Relaxed point defects in Cu2HgSnTe2S2 (C2)

Each is one defect in a periodic cell, named by the atoms that it adds and removes. Nearby atoms may have rearranged, and its site needn't be the most stable one. Unless it was free, the lattice is the bulk crystal's, which may come from another functional.

One S vacancy (Cu12Hg6S11Sn6Te12, charge -2), loosely relaxed in r2SCAN+rVV10:
47
Lattice="3.8661 -8.805 5.3031 3.8661 8.805 5.3031 -5.1954 0 10.564" pbc="T T T"
Cu 1.391 -3.001 3.797
Cu 1.627 3.352 4.042
Te -0.468 -1.331 4.506
Hg 3.793 -0.113 5.309
Hg 3.845 5.94 5.448
Te 1.959 -4.587 5.794
Te 1.592 1.555 5.841
Cu -0.293 -0.032 6.746
S -1.901 1.486 7.334
S 4.566 -1.493 7.37
S 4.603 4.414 7.395
Sn 2.59 -8.189 7.746
Sn 2.483 -2.803 7.77
Sn 2.507 3.191 7.92
S 0.463 -1.469 8.362
S 0.413 4.406 8.489
Cu -1.207 -2.918 8.918
Cu 5.284 -0.03 8.962
Cu -1.33 3.007 8.956
Te -3.027 -1.325 9.895
Te 3.47 1.566 9.942
Te 3.31 -4.315 9.981
Hg 1.142 -6.074 10.47
Hg 1.402 -0.235 10.46
Hg 1.279 5.879 10.512
Te -0.698 1.563 11.05
Te -0.974 -4.312 11.12
Te 5.452 -1.364 11.199
Cu -2.243 -0.166 12.024
Cu 3.772 3.008 12.115
Cu 3.674 -2.944 12.188
Hg -3.894 2.016 12.291
S 1.946 -1.517 12.646
S 2.061 4.439 12.593
Sn -0.183 -8.482 13.174
Sn -0.007 3.219 13.193
Sn -0.052 -2.84 13.287
S 4.139 1.443 13.74
S -2.119 -1.523 13.769
S -1.983 4.627 13.761
Cu 2.537 -0.052 14.27
Te 0.566 -4.545 15.332
Te 0.759 1.564 15.281
Te 2.866 -1.415 16.431
Cu 1.02 -2.967 17.331
Cu 1.089 2.926 17.498
S 1.702 1.524 19.159

One Te vacancy (Cu12Hg6S12Sn6Te11, charge -2), loosely relaxed in r2SCAN+rVV10:
47
Lattice="3.8661 -8.805 5.3031 3.8661 8.805 5.3031 -5.1954 0 10.564" pbc="T T T"
S 0.621 1.442 2.055
Cu 1.386 -2.955 3.664
Cu 1.498 2.721 3.679
Te -0.456 -1.399 4.669
Hg 3.733 -5.913 5.256
Hg 3.826 5.777 5.322
Hg 3.828 -0.257 5.378
Te 1.619 -4.25 5.918
Te 1.662 1.468 5.892
Cu -0.318 0.05 6.875
S -1.923 1.592 7.235
S 4.708 4.361 7.337
S 4.54 -1.544 7.445
Sn 2.593 3.154 7.897
Sn 2.524 -2.947 8.332
S 0.377 -1.497 8.373
S 0.501 4.358 8.575
Cu 5.241 0.006 8.949
Cu -1.267 2.918 8.941
Cu -1.185 -3.026 9.081
Te -3.055 -1.434 9.961
Te 3.396 1.549 9.979
Hg 1.184 -0.138 10.369
Hg 3.337 -4.837 10.622
Hg 1.259 5.762 10.691
Te -0.553 -4.544 11.06
Te 5.443 -1.459 11.146
Te -0.978 1.534 11.157
Cu -2.855 0.01 12.137
Cu 3.713 2.925 12.205
Cu 3.704 -2.854 12.456
S 1.938 -1.47 12.599
S 1.991 4.348 12.737
Sn -0.117 -2.797 13.1
Sn 0.022 -8.535 13.172
Sn 6.245 0.226 13.274
Sn -0.107 3.114 13.256
S -2.135 -1.488 13.719
S -2.227 4.365 13.795
S 4.31 1.529 13.883
Cu 2.695 -0.036 14.205
Te 0.804 -4.305 15.269
Te 0.8 1.447 15.276
Te 2.913 -1.414 16.473
Cu 1.278 2.953 17.365
Cu 1.034 -2.954 17.495
S 1.763 1.443 19.04

One Te vacancy (Cu12Hg6S12Sn6Te11, charge -1, atomic moments summing to 0.8 μB), loosely relaxed in r2SCAN+rVV10:
47
Lattice="3.8661 -8.805 5.3031 3.8661 8.805 5.3031 -5.1954 0 10.564" pbc="T T T"
S 0.604 1.432 2.047
Cu 1.356 -2.931 3.636
Cu 1.471 2.728 3.651
Te -0.466 -1.401 4.672
Hg 3.746 -5.908 5.247
Hg 3.836 5.789 5.329
Hg 3.82 -0.233 5.355
Te 1.627 -4.271 5.905
Te 1.617 1.495 5.878
Cu -0.283 -0.006 6.903
S -1.885 1.549 7.249
S 4.71 4.349 7.342
S 4.541 -1.543 7.447
Sn 2.596 3.164 7.906
Sn 2.545 -2.938 8.225
S 0.438 -1.522 8.434
S 0.486 4.347 8.539
Cu 5.246 0.005 8.948
Cu -1.273 2.907 8.942
Cu -1.169 -3.032 9.082
Te -3.027 -1.427 9.963
Te 3.416 1.548 9.989
Hg 1.186 -0.118 10.442
Hg 3.293 -4.773 10.501
Hg 1.243 5.746 10.679
Te -0.539 -4.558 11.067
Te 5.439 -1.461 11.139
Te -0.994 1.531 11.159
Cu -2.862 0.008 12.149
Cu 3.72 2.927 12.214
Cu 3.693 -2.85 12.452
S 1.935 -1.467 12.627
S 1.988 4.35 12.731
Sn -0.118 -2.804 13.12
Sn 0.017 -8.539 13.182
Sn 6.233 0.22 13.273
Sn -0.102 3.11 13.259
S -2.138 -1.486 13.733
S -2.218 4.362 13.811
S 4.312 1.533 13.893
Cu 2.681 -0.012 14.229
Te 0.799 -4.312 15.274
Te 0.797 1.457 15.293
Te 2.899 -1.414 16.475
Cu 1.285 2.955 17.372
Cu 1.05 -2.95 17.503
S 1.76 1.444 19.049

One Cu vacancy (Cu11Hg6S12Sn6Te12, charge -1), relaxed in r2SCAN+rVV10:
47
Lattice="3.8661 -8.805 5.3031 3.8661 8.805 5.3031 -5.1954 0 10.564" pbc="T T T"
S 0.738 1.481 2.092
Cu 1.476 -2.939 3.669
Cu 1.389 2.949 3.675
Te -0.397 -1.393 4.667
Hg 3.858 -5.988 5.34
Te 1.668 -4.319 5.87
Te 1.698 1.524 5.86
Cu -0.147 -0.009 6.869
S 4.634 -1.458 7.376
S -1.816 1.47 7.371
S 4.64 4.405 7.382
Sn 2.577 -8.541 7.935
Sn 2.567 -2.7 7.939
Sn 2.581 3.148 7.921
S 0.491 -1.473 8.489
S 0.497 4.355 8.502
Cu -1.255 -2.889 8.985
Cu 5.29 0.001 8.997
Cu -1.13 2.847 9.074
Te 3.453 -4.312 10.012
Te 3.444 1.533 10.006
Te -2.958 -1.288 10.054
Hg 1.273 -5.981 10.578
Hg 1.193 -0.039 10.597
Hg 1.285 5.77 10.575
Te -0.916 -4.344 11.15
Te 5.56 -1.402 11.193
Te -1.067 1.431 11.243
Cu 3.723 -2.951 12.211
Cu 3.716 2.933 12.195
S 2.024 -1.49 12.66
S 2.036 4.408 12.683
Sn -0.002 -8.612 13.222
Sn -0.044 3.134 13.159
Sn -0.02 -2.758 13.253
S -2.049 -1.513 13.711
S 4.344 1.453 13.798
S -2.082 4.402 13.796
Cu 2.645 -0.002 14.258
Te 0.882 -4.366 15.302
Te 0.834 1.554 15.274
Hg -1.333 -0.169 15.758
Hg -1.246 5.832 15.83
Te 2.942 -1.402 16.44
Cu 1.118 -2.942 17.484
Cu 1.117 2.929 17.472
S 1.79 1.454 19.069

One Hg vacancy (Cu12Hg5S12Sn6Te12, charge -2), loosely relaxed in r2SCAN+rVV10:
47
Lattice="3.8661 -8.805 5.3031 3.8661 8.805 5.3031 -5.1954 0 10.564" pbc="T T T"
S 0.77 1.546 1.996
Cu 1.395 2.928 3.661
Cu 1.488 -3.014 3.785
Te -0.366 -1.429 4.696
Hg 3.868 -0.115 5.304
Hg 3.867 5.769 5.304
Te 1.97 -4.51 5.841
Te 1.682 1.564 5.88
Cu -0.158 0.009 6.871
S 4.621 -1.488 7.399
S -1.859 1.458 7.379
S 4.645 4.407 7.406
Sn 2.528 -2.776 7.844
Sn 2.676 -8.518 7.919
Sn 2.553 3.186 7.974
S 0.509 -1.469 8.481
S 0.444 4.393 8.519
Cu -1.18 -2.934 8.967
Cu 5.331 0.007 8.966
Cu -1.31 3.004 8.995
Te 3.443 -4.298 9.99
Te -3.015 -1.374 9.959
Te 3.468 1.535 10.01
Hg 1.271 -5.971 10.586
Hg 1.268 -0.095 10.584
Hg 1.27 5.808 10.587
Te -0.911 -4.305 11.172
Te 5.551 -1.374 11.207
Te -0.932 1.537 11.153
Cu 3.716 -2.937 12.2
Cu -2.799 0.009 12.202
Cu 3.861 3.001 12.164
S 2.104 4.391 12.647
S 2.032 -1.463 12.684
Sn -0.139 -8.513 13.238
Sn -0.011 3.186 13.189
Sn 0.012 -2.769 13.313
S -2.078 -1.486 13.766
S 4.405 1.459 13.788
S -2.105 4.403 13.76
Cu 2.701 0.016 14.292
Te 0.573 -4.52 15.326
Te 0.859 1.566 15.287
Te 2.905 -1.425 16.465
Cu 1.054 -3.02 17.377
Cu 1.14 2.922 17.51
S 1.765 1.539 19.173

One Sn vacancy (Cu12Hg6S12Sn5Te12, charge -4), loosely relaxed in r2SCAN+rVV10:
47
Lattice="3.8661 -8.805 5.3031 3.8661 8.805 5.3031 -5.1954 0 10.564" pbc="T T T"
S 0.781 1.306 2.277
Cu 1.278 -2.821 3.73
Cu 1.455 2.916 3.672
Te -0.509 -1.11 4.39
Hg 3.624 5.95 5.336
Hg 3.835 -0.137 5.355
Hg 3.778 -6.238 5.701
Te 1.661 -4.329 5.842
Te 1.649 1.54 5.908
Cu -0.227 -0.083 6.736
S -1.837 1.483 7.333
S 4.674 4.451 7.382
S 4.649 -1.485 7.465
Sn 2.567 -2.765 7.944
Sn 2.571 3.226 7.939
S 0.488 -1.48 8.422
S 0.472 4.447 8.519
Cu -1.18 -2.948 8.99
Cu -1.21 2.962 8.965
Cu 5.355 -0.085 9.147
Te 3.472 -4.328 10.044
Te -3.008 -1.403 9.97
Te 3.485 1.544 9.967
Hg 1.35 -6.23 10.182
Hg 1.303 -0.138 10.543
Hg 1.523 5.949 10.565
Te -0.878 1.531 11.149
Te -0.812 -4.386 11.15
Te 5.637 -1.122 11.487
Cu 3.858 -2.839 12.166
Cu -2.73 -0.008 12.188
Cu 3.684 2.911 12.21
S 2.043 -1.498 12.674
S 2.016 4.41 12.665
Sn -0.027 -8.565 13.222
Sn -0.029 -2.744 13.227
Sn -0.029 3.162 13.227
S 4.359 1.303 13.608
S -2.098 -1.492 13.78
S -2.07 4.413 13.793
Cu 2.673 -0.008 14.262
Te 0.744 -4.387 15.299
Te 0.818 1.532 15.299
Te 2.949 -1.411 16.475
Cu 1.12 -2.958 17.459
Cu 1.148 2.949 17.49
S 1.778 1.472 19.122

One Sn vacancy (Cu12Hg6S12Sn5Te12, charge -3, atomic moments summing to 0.8 μB), loosely relaxed in r2SCAN+rVV10:
47
Lattice="3.8661 -8.805 5.3031 3.8661 8.805 5.3031 -5.1954 0 10.564" pbc="T T T"
S 0.766 1.312 2.29
Cu 1.288 -2.842 3.715
Cu 1.473 2.927 3.664
Te -0.487 -1.125 4.364
Hg 3.637 5.957 5.348
Hg 3.85 -0.132 5.35
Hg 3.791 -6.226 5.695
Te 1.653 -4.331 5.843
Te 1.656 1.539 5.895
Cu -0.227 -0.076 6.75
S -1.858 1.478 7.313
S 4.672 4.432 7.375
S 4.656 -1.487 7.468
Sn 2.569 -2.758 7.944
Sn 2.572 3.205 7.944
S 0.485 -1.483 8.42
S 0.473 4.427 8.526
Cu -1.216 2.95 8.948
Cu -1.182 -2.95 9.01
Cu 5.358 -0.078 9.141
Te 3.475 -4.33 10.045
Te -3.01 -1.402 9.987
Te 3.476 1.541 9.985
Hg 1.336 -6.22 10.19
Hg 1.291 -0.133 10.549
Hg 1.507 5.961 10.546
Te -0.811 -4.407 11.147
Te -0.893 1.533 11.145
Te 5.62 -1.14 11.517
Cu 3.844 -2.857 12.183
Cu -2.735 0.016 12.201
Cu 3.657 2.924 12.221
S 2.038 -1.492 12.672
S 2.01 4.437 12.656
Sn -0.029 -8.577 13.223
Sn -0.03 -2.746 13.225
Sn -0.028 3.168 13.226
S 4.377 1.312 13.592
S -2.093 -1.488 13.784
S -2.068 4.433 13.796
Cu 2.686 0.015 14.248
Te 0.746 -4.409 15.304
Te 0.836 1.534 15.297
Te 2.951 -1.406 16.459
Cu 1.124 -2.961 17.438
Cu 1.151 2.941 17.5
S 1.795 1.471 19.138

One interstitial S atom (Cu12Hg6S13Sn6Te12, charge -2), loosely relaxed in r2SCAN+rVV10:
49
Lattice="3.8661 -8.805 5.3031 3.8661 8.805 5.3031 -5.1954 0 10.564" pbc="T T T"
S 1.213 1.197 1.775
Cu 1.495 2.671 3.467
Cu 1.337 -2.909 3.714
Te -0.416 -1.205 4.545
Hg 3.609 -0.129 5.285
Hg 3.745 5.956 5.279
Hg 3.886 -6.062 5.45
Te 1.676 -4.377 5.8
Te 1.537 1.617 5.863
Cu -0.159 -0.088 6.856
S 4.597 -1.459 7.279
S 4.604 4.489 7.347
S -1.806 1.452 7.391
Sn 2.583 -8.104 7.826
Sn 2.556 3.226 7.884
Sn 2.694 -2.892 7.982
S 0.582 -1.592 8.4
S 0.53 4.448 8.645
S 3.008 -5.872 8.859
Cu -1.048 -3.101 8.853
Cu 5.307 -0.059 8.908
Cu -1.174 2.949 8.991
Te -2.943 -1.592 9.79
Te 3.517 1.556 9.88
Te 3.823 -3.648 10.383
Hg 1.441 -0.225 10.403
Hg 1.089 -6.313 10.525
Hg 1.359 6.022 10.653
Te -0.878 -4.416 11.106
Te -0.688 1.466 11.057
Te 5.444 -1.253 11.265
Cu -2.402 -0.294 11.887
Cu 3.675 2.86 12.105
S 1.995 4.353 12.56
Cu 3.667 -2.635 12.734
S 1.84 -1.36 12.763
Sn -0.038 -8.555 13.244
Sn -0.06 -2.828 13.22
Sn -0.099 3.159 13.177
S -2.088 -1.551 13.721
S 3.941 1.342 13.745
S -2.167 4.382 13.791
Cu 2.312 0.013 14.436
Te 0.864 -4.356 15.302
Te 0.559 1.612 15.365
Te 2.888 -1.381 16.506
Cu 1.096 -2.948 17.503
Cu 1.065 2.98 17.492
S 1.759 1.482 19.07

One interstitial S atom (Cu12Hg6S13Sn6Te12, charge -1, atomic moments summing to 0.8 μB), loosely relaxed in r2SCAN+rVV10:
49
Lattice="3.8661 -8.805 5.3031 3.8661 8.805 5.3031 -5.1954 0 10.564" pbc="T T T"
S 1.097 1.275 1.862
Cu 1.367 2.847 3.519
Cu 1.364 -2.917 3.693
Te -0.418 -1.26 4.584
Hg 3.683 -0.085 5.248
Hg 3.818 5.853 5.28
Hg 3.852 -6.045 5.393
Te 1.653 -4.344 5.809
Te 1.571 1.611 5.876
Cu -0.137 -0.077 6.871
S 4.611 -1.436 7.25
S -1.798 1.423 7.407
S 4.612 4.449 7.362
Sn 2.562 3.188 7.91
Sn 2.547 -8.166 7.957
Sn 2.681 -2.844 7.96
S 0.579 -1.574 8.433
S 0.536 4.425 8.62
S 2.857 -5.821 8.929
Cu -1.081 -3.045 8.877
Cu 5.303 -0.055 8.9
Cu -1.167 2.945 8.978
Te -2.944 -1.538 9.835
Te 3.507 1.529 9.911
Te 4.009 -3.729 10.252
Hg 1.368 -0.179 10.455
Hg 1.019 -6.279 10.635
Hg 1.331 5.963 10.632
Te -0.919 -4.38 11.117
Te -0.785 1.483 11.079
Te 5.557 -1.258 11.253
Cu -2.517 -0.203 11.96
Cu 3.68 2.88 12.118
Cu 3.738 -2.713 12.586
S 2.027 4.374 12.575
S 1.895 -1.462 12.681
Sn -0.043 -8.585 13.228
Sn -0.068 -2.816 13.225
Sn -0.045 3.158 13.155
S -2.091 -1.533 13.726
S -2.121 4.369 13.745
S 3.95 1.36 13.752
Cu 2.365 -0.058 14.341
Te 0.848 -4.373 15.294
Te 0.668 1.589 15.315
Te 2.884 -1.388 16.475
Cu 1.091 -2.949 17.473
Cu 1.073 2.954 17.488
S 1.762 1.463 19.059

One interstitial S atom (Cu12Hg6S13Sn6Te12, charge -3, atomic moments summing to 0.7 μB), loosely relaxed in r2SCAN+rVV10:
49
Lattice="3.8661 -8.805 5.3031 3.8661 8.805 5.3031 -5.1954 0 10.564" pbc="T T T"
S 1.253 1.253 1.785
Cu 1.497 2.688 3.489
Cu 1.346 -2.87 3.657
Te -0.423 -1.175 4.489
Hg 3.753 5.977 5.302
Hg 3.654 -0.221 5.384
Hg 3.861 -6.027 5.464
Te 1.596 -4.402 5.686
Te 1.574 1.57 5.854
Cu -0.212 -0.032 6.819
S 4.649 -1.502 7.329
S 4.587 4.494 7.319
S -1.827 1.496 7.389
Sn 2.564 -8.007 7.784
Sn 2.543 3.21 7.873
Sn 2.643 -2.989 8.043
S 0.434 -1.582 8.327
S 0.562 4.432 8.731
S 3.007 -5.776 8.925
Cu -1.161 -3.073 8.868
Cu 5.316 -0.029 8.904
Cu -1.142 2.932 9.025
Te -2.973 -1.509 9.813
Te 3.46 1.506 9.862
Hg 1.453 -0.39 10.321
Te 4.082 -3.74 10.447
Hg 1.056 -6.282 10.526
Hg 1.411 6.032 10.693
Te -0.902 -4.377 11.112
Te -0.618 1.437 11.057
Te 5.435 -1.243 11.281
Cu -2.346 -0.229 11.927
Cu 3.647 2.864 12.069
S 1.984 4.343 12.576
Cu 3.647 -2.749 12.73
S 1.878 -1.419 12.736
Sn -0.06 -8.529 13.231
Sn -0.049 -2.837 13.243
Sn -0.102 3.138 13.167
S -2.065 -1.538 13.722
S 3.888 1.397 13.76
S -2.149 4.377 13.799
Cu 2.29 0.006 14.388
Te 0.878 -4.377 15.313
Te 0.547 1.596 15.355
Te 2.909 -1.36 16.487
Cu 1.144 -2.961 17.492
Cu 1.061 2.994 17.472
S 1.749 1.51 19.056

One interstitial Te atom (Cu12Hg6S12Sn6Te13, charge -2), loosely relaxed in r2SCAN+rVV10:
49
Lattice="3.8661 -8.805 5.3031 3.8661 8.805 5.3031 -5.1954 0 10.564" pbc="T T T"
S 1.357 0.988 2.543
Cu 1.314 -2.776 3.515
Cu 1.613 2.845 3.817
Te -0.496 -1.114 4.403
Hg 3.807 -0.17 5.346
Hg 2.725 -6.173 5.478
Te 1.169 -4.007 5.816
Te 1.7 1.513 6.038
Cu -0.186 -0.101 6.819
S 4.659 4.47 7.282
S 4.577 -1.611 7.358
S -1.698 1.498 7.441
Sn 2.53 -8.07 7.588
Sn 2.526 -2.862 7.918
Sn 2.677 3.204 7.973
S 0.505 -1.526 8.458
S 0.729 4.525 8.563
Cu -1.146 -3.016 8.949
Cu -0.861 2.98 8.913
Cu 5.159 -0.174 8.978
Te 3.454 -4.513 9.947
Te -2.877 -1.459 10.006
Te 3.498 1.559 10.024
Hg 1.283 -6.237 10.54
Hg 1.539 -0.335 10.474
Hg 1.311 6.181 10.704
Te -0.873 -4.451 11.097
Te -0.499 1.454 11.076
Te 5.508 -1.432 11.186
Cu 3.79 -3.076 12.137
Cu -2.168 -0.247 12.141
Cu 3.487 2.924 12.272
S 2.163 -1.535 12.636
S 1.871 4.456 12.644
Sn 0.098 -2.818 13.082
Sn -0.079 3.12 13.226
Sn -0.01 -8.119 13.751
S -1.917 -1.671 13.845
S 4.078 1.428 13.829
S -2.088 4.426 13.772
Cu 2.592 -0.166 14.386
Te 1.319 -4.02 15.176
Te 0.765 1.475 15.266
Hg -1.329 5.939 15.788
Te 0.214 -6.366 16.364
Te 3.034 -1.073 16.812
Cu 1.06 2.944 17.371
Cu 1.272 -2.809 17.514
S 1.446 1.46 18.998

One interstitial Te atom (Cu12Hg6S12Sn6Te13, charge -1, atomic moments summing to 0.7 μB), loosely relaxed in r2SCAN+rVV10:
49
Lattice="3.8661 -8.805 5.3031 3.8661 8.805 5.3031 -5.1954 0 10.564" pbc="T T T"
S 1.34 0.969 2.549
Cu 1.344 -2.789 3.511
Cu 1.593 2.842 3.809
Te -0.477 -1.172 4.455
Hg 3.846 -0.156 5.349
Hg 2.674 -6.24 5.475
Te 1.199 -4.01 5.808
Te 1.714 1.504 6.025
Cu -0.179 -0.085 6.838
S 4.664 4.462 7.284
S 4.587 -1.6 7.362
S -1.703 1.505 7.448
Sn 2.599 -8.183 7.646
Sn 2.545 -2.857 7.918
Sn 2.668 3.213 7.954
S 0.51 -1.535 8.452
S 0.721 4.532 8.552
Cu -1.135 -3.033 8.927
Cu -0.883 3.002 8.904
Cu 5.1 -0.138 8.989
Te 3.478 -4.484 9.972
Te -2.874 -1.463 9.971
Te 3.404 1.556 10.03
Hg 1.43 -0.33 10.488
Hg 1.297 -6.197 10.573
Hg 1.297 6.133 10.704
Te -0.877 -4.448 11.091
Te -0.613 1.502 11.105
Te 5.521 -1.411 11.172
Cu 3.791 -3.029 12.147
Cu -2.202 -0.282 12.136
Cu 3.56 2.92 12.267
S 2.149 -1.497 12.635
S 1.904 4.424 12.629
Sn 0.105 -2.817 13.077
Sn -0.079 3.154 13.251
Sn -0.03 -8.141 13.713
S 4.176 1.429 13.818
S -2.101 4.431 13.777
S -1.9 -1.666 13.857
Cu 2.646 -0.132 14.383
Te 1.312 -4.002 15.169
Te 0.805 1.48 15.245
Hg -1.317 5.933 15.803
Te 0.184 -6.337 16.329
Te 3.049 -1.08 16.8
Cu 1.061 2.937 17.358
Cu 1.277 -2.801 17.518
S 1.423 1.45 18.984

One interstitial Cu atom (Cu13Hg6S12Sn6Te12, charge +1), loosely relaxed in r2SCAN+rVV10:
49
Lattice="3.8661 -8.805 5.3031 3.8661 8.805 5.3031 -5.1954 0 10.564" pbc="T T T"
S 0.757 1.409 2.109
Cu 1.428 -2.939 3.671
Cu 1.491 2.91 3.75
Te -0.394 -1.439 4.743
Hg 3.856 -0.062 5.298
Hg 3.872 5.755 5.336
Te 1.652 1.535 5.909
Te 1.701 -4.299 5.96
Cu -0.185 0.002 6.904
S 4.647 -1.443 7.383
S -1.85 1.479 7.364
S 4.644 4.382 7.406
Cu 3.441 -5.458 7.516
Sn 2.548 -8.666 7.967
Sn 2.535 -2.559 7.984
Sn 2.569 3.161 7.953
S 0.43 -1.416 8.542
S 0.496 4.384 8.505
Cu -1.207 -2.923 9.002
Cu 5.229 -0.005 9.017
Cu -1.195 2.933 8.962
Te 3.434 -4.308 9.983
Te -3.023 -1.382 10.009
Te 3.468 1.568 10.031
Hg 1.225 -5.97 10.593
Hg 1.267 -0.043 10.601
Hg 1.273 5.732 10.605
Te -0.941 -4.328 11.164
Te 5.534 -1.42 11.165
Te -0.919 1.579 11.159
Cu -2.643 -0.004 12.175
Cu 3.735 2.923 12.227
Cu 3.751 -2.897 12.278
S 2.037 -1.47 12.644
S 2.056 4.398 12.699
Sn -0.02 -8.619 13.195
Sn -0.03 -2.69 13.207
Sn -0.016 3.163 13.226
S -2.098 -1.472 13.799
S 4.369 1.427 13.814
S -2.075 4.406 13.797
Cu 2.681 -0.027 14.261
Te 0.901 -4.282 15.291
Te 0.868 1.522 15.265
Hg -1.258 -5.972 15.508
Te 2.941 -1.429 16.442
Cu 1.101 2.918 17.421
Cu 1.105 -2.939 17.504
S 1.72 1.401 18.992

One interstitial Hg atom (Cu12Hg7S12Sn6Te12, charge +2), loosely relaxed in r2SCAN+rVV10:
49
Lattice="3.8661 -8.805 5.3031 3.8661 8.805 5.3031 -5.1954 0 10.564" pbc="T T T"
S 0.773 1.488 2.16
Cu 1.437 2.979 3.725
Cu 1.556 -2.92 3.762
Te -0.352 -1.429 4.737
Hg 3.867 -2.941 5.305
Hg 3.87 0.122 5.307
Te 1.638 1.591 5.908
Te 1.581 -4.492 6.018
Cu -0.16 0.002 6.886
S -1.865 1.422 7.326
S 4.674 4.442 7.426
S 4.565 -1.397 7.554
Sn 2.62 3.19 7.95
Sn 2.602 -8.637 7.968
Sn 2.468 -2.719 8.118
S 0.425 -1.437 8.513
S 0.541 4.411 8.491
Cu -0.946 2.764 8.874
Cu -1.214 -2.931 8.958
Cu 5.349 0.07 9.105
Te -3.043 -1.405 9.957
Te 3.45 1.554 10.01
Te 3.472 -4.353 10.08
Hg 1.268 -5.967 10.586
Hg 1.27 -0.099 10.581
Hg 1.268 5.795 10.582
Te -0.935 -4.355 11.082
Te -0.912 1.552 11.139
Te 5.577 -1.411 11.195
Cu -2.811 0.063 12.058
Cu 3.746 -2.931 12.205
Cu 3.481 2.755 12.282
S 2.116 -1.429 12.649
S 2.001 4.41 12.667
Sn 0.071 -2.714 13.031
Sn -0.055 -8.64 13.188
Sn -0.08 3.19 13.203
S -2.023 -1.402 13.612
S -2.131 4.442 13.735
S 4.414 1.427 13.834
Cu 2.714 0.005 14.276
Te 0.957 -4.48 15.132
Te 0.903 1.585 15.241
Hg -1.319 -6.242 15.859
Hg -1.326 5.73 15.864
Te 2.893 -1.429 16.427
Cu 0.985 -2.92 17.407
Cu 1.095 2.97 17.43
S 1.772 1.484 18.999

One interstitial Hg atom (Cu12Hg7S12Sn6Te12, charge +1, atomic moments summing to 0.7 μB), relaxed in r2SCAN+rVV10:
49
Lattice="3.8661 -8.805 5.3031 3.8661 8.805 5.3031 -5.1954 0 10.564" pbc="T T T"
S 0.725 1.514 2.154
Cu 1.537 -2.944 3.738
Cu 1.442 2.969 3.735
Te -0.346 -1.451 4.758
Hg 3.868 -6.111 5.305
Hg 3.858 -2.759 5.303
Hg 3.872 0.029 5.319
Te 1.659 1.554 5.894
Te 1.572 -4.482 6.005
Cu -0.147 -0.01 6.889
S -1.836 1.421 7.332
S 4.66 4.417 7.413
S 4.696 -1.419 7.744
Sn 2.606 3.169 7.942
Sn 2.589 -8.631 8.026
Sn 2.552 -2.704 8.082
S 0.458 -1.47 8.497
S 0.533 4.401 8.48
Cu -0.998 2.803 8.903
Cu -1.206 -2.937 8.955
Cu 5.42 0.14 9.179
Te -3.046 -1.389 9.918
Te 3.43 1.533 10.011
Te 3.463 -4.365 10.075
Hg 1.273 -5.98 10.586
Hg 1.266 -0.16 10.574
Hg 1.271 5.778 10.585
Te -0.926 -4.372 11.077
Te -0.891 1.54 11.131
Te 5.591 -1.387 11.243
Cu -2.869 0.136 11.985
Cu 3.74 -2.926 12.193
Cu 3.533 2.778 12.249
S 2.082 -1.454 12.659
S 2.009 4.385 12.673
Sn -0.044 -8.633 13.136
Sn -0.005 -2.699 13.058
Sn -0.071 3.165 13.213
S -2.143 -1.427 13.428
S -2.117 4.419 13.749
S 4.382 1.421 13.834
Cu 2.691 -0.005 14.278
Te 0.954 -4.461 15.147
Te 0.879 1.551 15.258
Hg -1.326 5.745 15.866
Te 2.885 -1.456 16.404
Cu 1 -2.944 17.425
Cu 1.095 2.956 17.42
S 1.825 1.516 19.01

One interstitial Sn atom (Cu12Hg6S12Sn7Te12, charge +2), loosely relaxed in r2SCAN+rVV10:
49
Lattice="3.8661 -8.805 5.3031 3.8661 8.805 5.3031 -5.1954 0 10.564" pbc="T T T"
S 0.897 1.26 2.327
Cu 1.592 -3.1 3.67
Cu 1.629 2.835 4.003
Te -0.305 -1.553 4.694
Te 1.561 -4.349 6.037
Te 1.73 1.4 6.043
Cu -0.177 -0.133 6.866
Sn 4.46 -5.072 7.03
S -1.812 1.371 7.298
S 4.652 4.351 7.331
S 4.661 -1.537 7.354
Sn 2.6 -8.685 8.025
Sn 2.511 -2.575 8.045
Sn 2.61 3.137 7.99
S 0.52 4.346 8.489
S 0.431 -1.443 8.594
Cu -1.206 -2.971 8.946
Cu -1.105 2.814 8.879
Cu 5.242 -0.09 8.962
Te 3.497 -4.338 10.049
Te -2.958 -1.402 9.97
Te 3.567 1.543 10.021
Hg 1.302 -5.987 10.602
Hg 1.303 0.04 10.58
Hg 1.321 5.712 10.58
Te -0.888 -4.352 11.098
Te -0.958 1.555 11.137
Te 5.592 -1.38 11.182
Cu 3.844 -2.929 12.238
Cu -2.632 -0.088 12.161
Cu 3.667 2.774 12.285
S 2.181 -1.414 12.569
S 2.07 4.335 12.668
Sn 0.094 -2.587 13.016
Sn -0.002 -8.651 13.183
Sn 0.028 3.091 13.218
S -2.007 -1.533 13.776
S 4.438 1.393 13.877
S -1.991 4.361 13.858
Cu 2.76 -0.076 14.281
Hg -1.71 -5.166 14.586
Te 0.949 -4.327 15.027
Te 0.934 1.477 15.253
Hg -1.255 -0.113 15.827
Hg -1.272 5.853 15.918
Te 2.978 -1.495 16.455
Cu 1.168 2.906 17.404
Cu 1.156 -3.045 17.46
S 1.738 1.301 18.96
